Relaxed crystal structures

Sr14Al8Ge3 (R-3), relaxed in r2SCAN:
{"group": "R-3", "cell": {"a": 11.991, "c": 39.969}, "sites": [["Sr", "3a", 0, 0, 0], ["Sr", "3b", 0, 0, 0.5], ["Sr", "6c", 0, 0, 0.0903], ["Sr", "18f", 0.0027, 0.4938, 0.3032], ["Sr", "18f", 0.0116, 0.3705, 0.7856], ["Sr", "18f", 0.0212, 0.7309, 0.7841], ["Sr", "18f", 0.0902, 0.8748, 0.2896], ["Al", "6c", 0, 0, 0.2231], ["Al", "6c", 0, 0, 0.3598], ["Al", "18f", 0.0137, 0.8782, 0.1677], ["Al", "18f", 0.0581, 0.9099, 0.4156], ["Ge", "18f", 0.0552, 0.535, 0.6161]]}

Sr4GeAs4 (P-43n), relaxed in r2SCAN:
{"group": "P-43n", "cell": {"a": 12.845}, "sites": [["Ge", "2a", 0, 0, 0], ["Ge", "6c", 0.25, 0.5, 0], ["As", "8e", 0.1102, 0.1102, 0.1102], ["As", "24i", 0.1461, 0.6081, 0.1194], ["Sr", "8e", 0.8564, 0.8564, 0.8564], ["Sr", "24i", 0.4023, 0.6314, 0.1433]]}

Sr4GeSb4 (P-43n), relaxed in r2SCAN:
{"group": "P-43n", "cell": {"a": 13.637}, "sites": [["Ge", "2a", 0, 0, 0], ["Ge", "6c", 0.25, 0.5, 0], ["Sb", "8e", 0.1129, 0.1129, 0.1129], ["Sb", "24i", 0.1442, 0.6106, 0.1232], ["Sr", "8e", 0.8597, 0.8597, 0.8597], ["Sr", "24i", 0.3991, 0.6279, 0.1403]]}
